Relaxed structures from a DFT study of these cases:
- the reaction Zr(py)* + pyridine(g) → Zr(py)2* (py = pyridine) at a top Zr atom (originally bonded to already come out onto the surface, 6.4 Å from its site, and has 6 F) on fluorinated monoclinic ZrO2(-111), with 18.0 F per nm²
- the reaction Zr(py)2* + 4 F* → Zr vacancy + ZrF4(py)2(g) (py = pyridine) at a top Zr atom (originally bonded to already come out onto the surface, 6.4 Å from its site, and has 6 F) on fluorinated monoclinic ZrO2(-111), with 18.0 F per nm²
- the reaction Zr* + 4 F* → Zr vacancy + ZrF4(g) at a top Zr atom (originally bonded to already come out onto the surface, 6.4 Å from its site, and has 6 F) on fluorinated monoclinic ZrO2(-111), with 18.0 F per nm²
- the reaction Zr* + 4 F* + 2 pyridine(g) → Zr vacancy + ZrF4(py)2(g) (py = pyridine) at a top Zr atom (originally bonded to already come out onto the surface, 6.4 Å from its site, and has 6 F) on fluorinated monoclinic ZrO2(-111), with 18.0 F per nm²
- a top Zr atom (originally bonded to already come out onto the surface, 6.4 Å from its site, and has 6 F) carrying 1 py (py = pyridine) on fluorinated monoclinic ZrO2(-111), with 18.0 F per nm²
- a top Zr atom (originally bonded to already come out onto the surface, 6.4 Å from its site, and has 6 F) carrying 2 py (py = pyridine) on fluorinated monoclinic ZrO2(-111), with 18.0 F per nm²

They can include metastable forms and reference structures, such as a clean host or a free molecule. Learned potentials proposed many of the starting structures, and made any amorphous part.

A slab (C10F48H10N2O48Zr36), relaxed in r2SCAN+rVV10 with the first 48 atoms held:
154
Lattice="11.9703 0 0 -4.9808 11.1149 0 0 0 30" pbc="T T F"
F 9.416 1.998 6.005
F 3.769 5.708 6.004
F -1.879 9.416 6
F 6.556 1.361 6.582
F 0.907 5.067 6.582
F 7.224 8.771 6.582
F 2.499 2.951 6.812
F 8.819 6.657 6.812
F 3.168 10.36 6.813
F -0.054 2.424 6.918
F 6.268 6.127 6.92
F 0.618 9.832 6.919
F 1.662 0.015 7.116
F 7.983 3.722 7.116
F 2.332 7.427 7.116
F 10.669 0.321 7.457
F 5.018 4.027 7.457
F -0.633 7.733 7.457
Zr 9.733 2.516 7.792
Zr 4.082 6.221 7.793
Zr -1.568 9.925 7.79
O 4.276 0.652 7.855
O -1.375 4.358 7.854
O 4.945 8.062 7.856
Zr 6.382 0.217 8.083
Zr 0.73 3.923 8.081
Zr 7.05 7.628 8.082
Zr 3.832 2.529 8.253
Zr -1.818 6.235 8.253
Zr 4.502 9.94 8.254
F 8.421 0.907 8.529
F 2.77 4.612 8.528
F -2.88 8.319 8.529
Zr 0.496 0.382 8.725
Zr 6.815 4.087 8.724
Zr 1.165 7.793 8.724
F 1.828 2.098 8.913
F 8.149 5.802 8.914
F 2.499 9.507 8.915
O 5.924 2.207 8.965
O 0.273 5.912 8.964
O 6.593 9.617 8.966
O -0.662 2.122 9.224
O 5.658 5.827 9.225
O 0.008 9.533 9.225
O 8.57 3.279 9.473
O 2.92 6.984 9.473
O -2.73 10.69 9.473
O 3.856 2.986 10.176
O -1.817 6.663 10.217
O 4.531 10.382 10.208
O 6.677 0.228 10.532
O 0.994 3.955 10.508
O 7.352 7.63 10.617
O 0.225 0.294 10.83
O 6.552 4.008 10.827
O 0.907 7.722 10.832
Zr 5.561 2.009 11.122
Zr -0.14 5.756 11.15
O 4.242 0.457 11.229
Zr 6.239 9.437 11.178
Zr -0.274 2.361 11.281
O -1.4 4.149 11.314
O 4.927 7.863 11.284
Zr 0.384 9.779 11.333
Zr 6.067 6.058 11.426
Zr 8.603 3.559 11.491
Zr 2.991 7.275 11.493
Zr -2.69 10.981 11.55
O 9.759 1.743 11.616
O -1.572 9.154 11.602
Zr 2.769 3.841 11.727
O 4.084 5.444 11.655
Zr 8.473 0.159 11.784
Zr -2.848 7.561 11.865
O 1.712 1.934 12.069
O 2.479 9.314 12.069
O 8.124 5.557 12.154
O 7.358 1.974 12.32
O 1.671 5.709 12.339
O -3.958 9.419 12.411
O 4.404 2.843 12.602
O -1.137 6.577 12.731
O 5.169 10.299 12.72
F -0.243 2.704 13.391
O 0.49 10.192 13.375
O 6.111 6.502 13.468
O 2.721 0.148 13.648
F 8.963 3.649 13.608
O 3.303 7.444 13.671
O 2.444 3.775 13.896
O 8.107 0.059 13.974
O 6.442 3.897 13.959
O -3.226 7.43 13.979
F 0.799 7.64 14.068
Zr 2.177 9.291 14.15
Zr 1.442 1.795 14.301
Zr 7.78 5.428 14.322
O 0.203 0.172 14.394
Zr 2.134 5.794 14.425
O 5.619 1.466 14.537
Zr 4.576 3.386 14.543
Zr 7.523 2.136 14.594
F 6.282 8.878 14.682
Zr -3.516 9.508 14.678
Zr -1.196 7.074 14.802
O -1.464 9.068 14.83
Zr 5.24 10.898 14.755
F 0.227 5.342 14.892
Zr -0.646 10.99 15.022
F 9.64 1.702 15.055
O 4.076 5.332 15.083
Zr 4.956 7.175 15.126
F 3.296 1.936 15.413
F -2.405 5.553 15.43
F 3.954 9.209 15.357
F 7.967 3.755 15.814
F 1.094 9.858 15.789
F 0.765 2.552 15.925
F 6.721 6.2 15.873
F 2.367 7.101 15.959
F -2.646 10.93 16.027
F -3.804 8.627 16.357
F 7.306 1.357 16.524
F 5.413 3.182 16.48
F -0.499 7.192 16.595
F 5.617 10.71 16.628
F 4.737 0.503 16.975
F 4.881 7.407 17.032
Zr 5.922 1.863 18.145
H 2.868 6.252 18.237
H 4.953 4.922 18.381
H 0.665 5.071 18.359
C 2.814 5.185 18.396
C 3.982 4.449 18.471
C 1.594 4.521 18.464
H 1.633 10.02 18.529
C 1.593 3.145 18.646
N 3.978 3.114 18.619
C 2.802 2.477 18.724
H 0.669 2.584 18.678
H 2.853 1.401 18.843
C 2.608 10.392 18.825
F 6.854 3.33 18.937
H 3.55 8.473 18.868
N 7.708 0.608 18.958
C 3.67 9.534 19.033
C 8.887 1.123 19.331
H 8.926 2.202 19.412
C 4.893 10.065 19.416
C 9.986 0.322 19.586
F 5.11 0.843 19.554
H 5.75 9.418 19.556
H 10.922 0.775 19.885

A slab (C10F48H10N2O48Zr36), relaxed in r2SCAN+rVV10 with the first 48 atoms held:
154
Lattice="11.9703 0 0 -4.9808 11.1149 0 0 0 30" pbc="T T F"
F 9.416 1.998 6.005
F 3.769 5.708 6.004
F -1.879 9.416 6
F 6.556 1.361 6.582
F 0.907 5.067 6.582
F 7.224 8.771 6.582
F 2.499 2.951 6.812
F 8.819 6.657 6.812
F 3.168 10.36 6.813
F -0.054 2.424 6.918
F 6.268 6.127 6.92
F 0.618 9.832 6.919
F 1.662 0.015 7.116
F 7.983 3.722 7.116
F 2.332 7.427 7.116
F 10.669 0.321 7.457
F 5.018 4.027 7.457
F -0.633 7.733 7.457
Zr 9.733 2.516 7.792
Zr 4.082 6.221 7.793
Zr -1.568 9.925 7.79
O 4.276 0.652 7.855
O -1.375 4.358 7.854
O 4.945 8.062 7.856
Zr 6.382 0.217 8.083
Zr 0.73 3.923 8.081
Zr 7.05 7.628 8.082
Zr 3.832 2.529 8.253
Zr -1.818 6.235 8.253
Zr 4.502 9.94 8.254
F 8.421 0.907 8.529
F 2.77 4.612 8.528
F -2.88 8.319 8.529
Zr 0.496 0.382 8.725
Zr 6.815 4.087 8.724
Zr 1.165 7.793 8.724
F 1.828 2.098 8.913
F 8.149 5.802 8.914
F 2.499 9.507 8.915
O 5.924 2.207 8.965
O 0.273 5.912 8.964
O 6.593 9.617 8.966
O -0.662 2.122 9.224
O 5.658 5.827 9.225
O 0.008 9.533 9.225
O 8.57 3.279 9.473
O 2.92 6.984 9.473
O -2.73 10.69 9.473
O 3.838 2.946 10.206
O -1.816 6.636 10.209
O 4.529 10.404 10.199
O 6.67 0.238 10.535
O 1 3.939 10.54
O 7.339 7.631 10.559
O 0.226 0.304 10.832
O 6.552 4.005 10.818
O 0.898 7.704 10.846
Zr 5.552 2.018 11.127
Zr -0.116 5.744 11.165
Zr 6.222 9.434 11.159
O 4.252 0.466 11.308
Zr -0.261 2.356 11.298
Zr 6.033 6.074 11.345
O 4.911 7.872 11.26
O -1.396 4.142 11.375
Zr 0.395 9.781 11.355
Zr 8.613 3.54 11.487
Zr 2.967 7.253 11.516
Zr -2.692 10.96 11.545
O 9.755 1.747 11.628
O 4.064 5.441 11.561
O -1.574 9.146 11.563
Zr 8.461 0.147 11.783
Zr 2.791 3.851 11.799
Zr -2.847 7.574 11.801
O 2.48 9.317 12.046
O 1.75 1.906 12.096
O 8.09 5.556 12.104
O 7.339 1.997 12.333
O 1.668 5.667 12.381
O -3.981 9.394 12.37
O 4.55 2.979 12.68
O -1.165 6.607 12.7
O 5.162 10.3 12.699
F -0.203 2.648 13.427
O 6.038 6.443 13.403
O 0.492 10.112 13.399
O 2.665 0.024 13.629
O 3.272 7.43 13.626
F 8.816 3.7 13.696
O 2.441 3.707 13.938
O -3.258 7.425 13.917
O 8.098 0.02 13.973
Zr 7.684 5.555 14.19
F 0.782 7.558 14.169
Zr 2.175 9.208 14.158
Zr 1.484 1.683 14.267
O 0.177 0.151 14.388
Zr 7.544 2.016 14.624
F 0.052 5.241 14.635
Zr 2.069 5.726 14.568
O 5.656 1.43 14.698
Zr 4.577 3.343 14.675
O 6.551 3.872 14.667
F 6.26 8.843 14.657
Zr -3.54 9.471 14.658
Zr 5.226 10.873 14.74
Zr -1.261 6.985 14.775
F 9.722 1.717 14.892
O -1.485 8.983 14.878
O 4.111 5.34 14.952
Zr -0.636 10.873 15.145
F 3.351 1.725 15.242
Zr 4.869 7.184 15.192
F 3.975 9.23 15.353
F 9.37 5.522 15.463
F 6.723 6.316 15.824
F 1.168 9.807 15.806
F 2.592 7.273 15.884
F -2.771 10.899 15.989
F 1.164 2.454 16.122
F -3.798 8.551 16.326
F 7.662 1.859 16.533
F 1.844 4.883 16.454
F -0.464 7.014 16.534
F 5.564 10.802 16.632
F 4.002 3.435 16.744
F 4.545 0.154 17.014
F 4.89 7.383 17.082
Zr 2.243 3.382 17.93
H -0.313 1.499 18.21
H 9.186 1.626 18.311
C -0.821 2.451 18.287
C 9.773 2.531 18.346
N -0.043 3.547 18.3
C 9.175 3.785 18.389
H 8.095 3.873 18.384
C -0.617 4.757 18.379
C -1.992 4.915 18.418
H 0.048 5.608 18.385
H -2.411 5.913 18.437
F 1.919 1.618 18.598
H 4.021 0.972 19.11
F 2.176 4.846 19.16
N 4.133 3.02 19.313
C 4.622 1.785 19.49
H 4.411 5.048 19.579
C 4.846 4.071 19.748
C 5.842 1.558 20.108
H 6.2 0.543 20.213
C 6.065 3.921 20.383
C 6.576 2.641 20.563
H 6.604 4.798 20.718
H 7.535 2.495 21.046

A slab (C10F48H10N2O48Zr36), relaxed in r2SCAN+rVV10 with the first 48 atoms held:
154
Lattice="11.9703 0 0 -4.9808 11.1149 0 0 0 30" pbc="T T F"
F 9.416 1.998 6.005
F 3.769 5.708 6.004
F -1.879 9.416 6
F 6.556 1.361 6.582
F 0.907 5.067 6.582
F 7.224 8.771 6.582
F 2.499 2.951 6.812
F 8.819 6.657 6.812
F 3.168 10.36 6.813
F -0.054 2.424 6.918
F 6.268 6.127 6.92
F 0.618 9.832 6.919
F 1.662 0.015 7.116
F 7.983 3.722 7.116
F 2.332 7.427 7.116
F 10.669 0.321 7.457
F 5.018 4.027 7.457
F -0.633 7.733 7.457
Zr 9.733 2.516 7.792
Zr 4.082 6.221 7.793
Zr -1.568 9.925 7.79
O 4.276 0.652 7.855
O -1.375 4.358 7.854
O 4.945 8.062 7.856
Zr 6.382 0.217 8.083
Zr 0.73 3.923 8.081
Zr 7.05 7.628 8.082
Zr 3.832 2.529 8.253
Zr -1.818 6.235 8.253
Zr 4.502 9.94 8.254
F 8.421 0.907 8.529
F 2.77 4.612 8.528
F -2.88 8.319 8.529
Zr 0.496 0.382 8.725
Zr 6.815 4.087 8.724
Zr 1.165 7.793 8.724
F 1.828 2.098 8.913
F 8.149 5.802 8.914
F 2.499 9.507 8.915
O 5.924 2.207 8.965
O 0.273 5.912 8.964
O 6.593 9.617 8.966
O -0.662 2.122 9.224
O 5.658 5.827 9.225
O 0.008 9.533 9.225
O 8.57 3.279 9.473
O 2.92 6.984 9.473
O -2.73 10.69 9.473
O 3.839 2.948 10.207
O -1.814 6.638 10.208
O 4.527 10.405 10.199
O 6.672 0.239 10.538
O 1 3.939 10.54
O 7.338 7.631 10.557
O 0.225 0.304 10.831
O 6.552 4.004 10.819
O 0.898 7.705 10.847
Zr 5.552 2.018 11.128
Zr -0.114 5.744 11.165
Zr 6.22 9.435 11.158
O 4.252 0.465 11.303
Zr -0.264 2.356 11.295
Zr 6.035 6.073 11.345
O 4.912 7.871 11.259
O -1.397 4.143 11.367
Zr 0.396 9.78 11.359
Zr 8.613 3.541 11.487
Zr 2.966 7.254 11.519
Zr -2.69 10.958 11.541
O 9.752 1.748 11.629
O 4.067 5.44 11.563
O -1.571 9.144 11.566
Zr 8.459 0.146 11.785
Zr 2.791 3.854 11.8
Zr -2.848 7.573 11.799
O 1.752 1.906 12.092
O 8.093 5.556 12.104
O 2.478 9.316 12.052
O 7.337 2 12.343
O 1.67 5.666 12.38
O -3.979 9.393 12.365
O 4.552 2.973 12.686
O -1.168 6.602 12.7
O 5.154 10.295 12.695
F -0.201 2.663 13.416
O 6.046 6.442 13.401
O 0.495 10.125 13.402
O 2.673 0.028 13.624
O 3.281 7.431 13.627
F 8.816 3.708 13.7
O 2.446 3.711 13.938
O -3.257 7.428 13.913
O 8.094 0.026 13.976
F 0.784 7.562 14.125
Zr 1.482 1.681 14.247
Zr 7.692 5.559 14.194
Zr 2.175 9.206 14.167
O 0.172 0.155 14.347
Zr 7.544 2.02 14.627
F 0.059 5.237 14.636
Zr 2.069 5.73 14.582
F 6.264 8.848 14.645
O 5.654 1.442 14.737
Zr 4.571 3.352 14.676
O 6.552 3.875 14.677
Zr -3.546 9.475 14.652
Zr 5.226 10.882 14.733
Zr -1.252 6.99 14.766
F 9.726 1.727 14.875
O -1.491 8.989 14.879
O 4.115 5.348 14.956
Zr -0.643 10.875 15.143
Zr 4.877 7.193 15.183
F 3.334 1.735 15.256
F 3.981 9.239 15.348
F 9.384 5.537 15.473
F 6.728 6.322 15.823
F 1.164 9.816 15.808
F 2.567 7.301 15.874
F -2.808 10.922 15.973
F 1.093 2.483 16.082
F -3.799 8.556 16.32
F 7.71 1.865 16.545
F 1.892 4.88 16.467
F -0.373 7.046 16.483
F 5.596 10.82 16.614
F 3.984 3.436 16.754
F 4.499 0.12 17.02
F 4.89 7.414 17.064
H -0.819 2.177 17.797
Zr 2.195 3.272 17.886
H 5.539 2.641 17.967
H 8.813 2.921 18.113
C -1.047 3.192 18.098
C 9.622 3.613 18.294
N 0.003 4.013 18.28
F 1.363 1.689 18.572
C 9.388 4.925 18.689
C -0.225 5.278 18.658
H 8.376 5.288 18.832
H 0.647 5.908 18.772
C 5.233 2.135 18.869
C -1.501 5.769 18.877
N 3.929 2.178 19.175
F 2.504 4.568 19.245
H -1.631 6.805 19.156
H 7.195 1.428 19.31
C 6.164 1.457 19.636
C 3.527 1.548 20.291
H 2.468 1.584 20.506
C 5.742 0.805 20.781
C 4.397 0.861 21.118
H 6.444 0.255 21.396
H 4.013 0.368 22
